Relaxed structures from a DFT study of a free-standing (010) film of 3 cation layers cut from monoclinic (P21/c) Hf0.5Zr0.5O2; Hf and Zr in alternate planes, bare

They can include metastable forms, forms that only their symmetry keeps from distorting, and reference structures, such as a clean host or a free molecule. Many lattices were held, and may come from another functional. Learned potentials proposed many of the starting structures, and made any amorphous part.

A film (3 Hf, 12 O and 3 Zr atoms), relaxed in r2SCAN+rVV10:
18
Lattice="5.1073 0 0 0.8419 5.2008 0 0 0 21.3" pbc="T T F"
O 3.379 2.501 6.98
O 0.904 3.601 7.263
Zr 1.78 1.908 7.875
Hf 4.37 3.635 8.303
O 2.502 0.176 8.921
O 5.128 1.855 9.049
O 2.727 2.742 9.582
O 5.502 4.401 9.917
Zr 3.869 1.06 10.45
Hf 2.025 4.088 11.009
O 0.536 0.897 11.572
O 3.686 4.972 11.787
O 3.144 2.418 12.174
O 1.034 3.658 12.688
Zr 1.525 1.34 13.261
Hf 4.282 3.645 13.38
O 5.04 1.972 14.248
O 3.26 5.08 14.32

A film (3 Hf, 12 O and 3 Zr atoms), relaxed in r2SCAN+rVV10:
18
Lattice="5.1073 0 0 0.8419 5.2008 0 0 0 21.3" pbc="T T F"
O 2.509 3.016 7.009
O 3.017 0.14 7.06
Zr 1.783 1.476 7.874
Hf 3.932 3.764 8.232
O 4.954 1.881 8.541
O 2.188 0.011 9.447
O 2.631 2.591 9.502
O 5.463 4.352 9.742
Zr 3.976 1.075 10.348
Hf 1.995 4.123 10.959
O 0.489 0.82 11.574
O 3.319 2.623 11.812
O 3.751 5.164 11.872
O 1.021 3.354 12.766
Zr 2.053 1.405 13.167
Hf 4.21 3.697 13.356
O 3.538 2.15 14.288
O 3.04 5.019 14.291

A film (3 Hf, 12 O and 3 Zr atoms), relaxed in r2SCAN+rVV10:
18
Lattice="5.1073 0 0 0.8419 5.2008 0 0 0 21.4" pbc="T T F"
O 2.538 0.271 7.004
O 5.494 2.883 7.094
Zr 1.49 1.549 8.041
Hf 4.441 4.187 8.137
O 5.052 0.357 8.806
O 2.92 2.876 8.93
O 2.531 0.234 9.587
O 5.43 3.188 9.834
Zr 3.925 1.531 10.481
Hf 1.892 4.276 10.523
O 0.596 0.993 11.223
O 3.243 3.099 11.605
O 3.061 0.482 12.109
O 1.155 4.242 12.587
Hf 4.379 3.804 13.149
Zr 1.298 0.763 13.224
O 5.092 2.085 13.891
O 3.178 4.71 14.396

A film (3 Hf, 12 O and 3 Zr atoms), relaxed in r2SCAN+rVV10:
18
Lattice="5.1073 0 0 0.8419 5.2008 0 0 0 21.1" pbc="T T F"
O 2.614 2.786 6.994
O 4.093 5.164 6.989
Zr 1.876 1.209 7.804
Hf 4.053 3.584 8.124
O 5.141 1.801 8.534
O 2.772 4.766 9.146
O 2.781 2.189 9.548
O 5.415 4.418 9.679
Zr 4.15 1.002 10.505
Hf 1.947 3.711 10.716
O 0.474 2.238 11.35
O 3.459 4.998 11.518
O 3.003 2.43 12.237
O 0.925 4.904 12.242
Zr 1.562 1.069 13.045
Hf 4.481 3.69 13.003
O 0.45 2.376 14.028
O 3.468 4.963 14.111
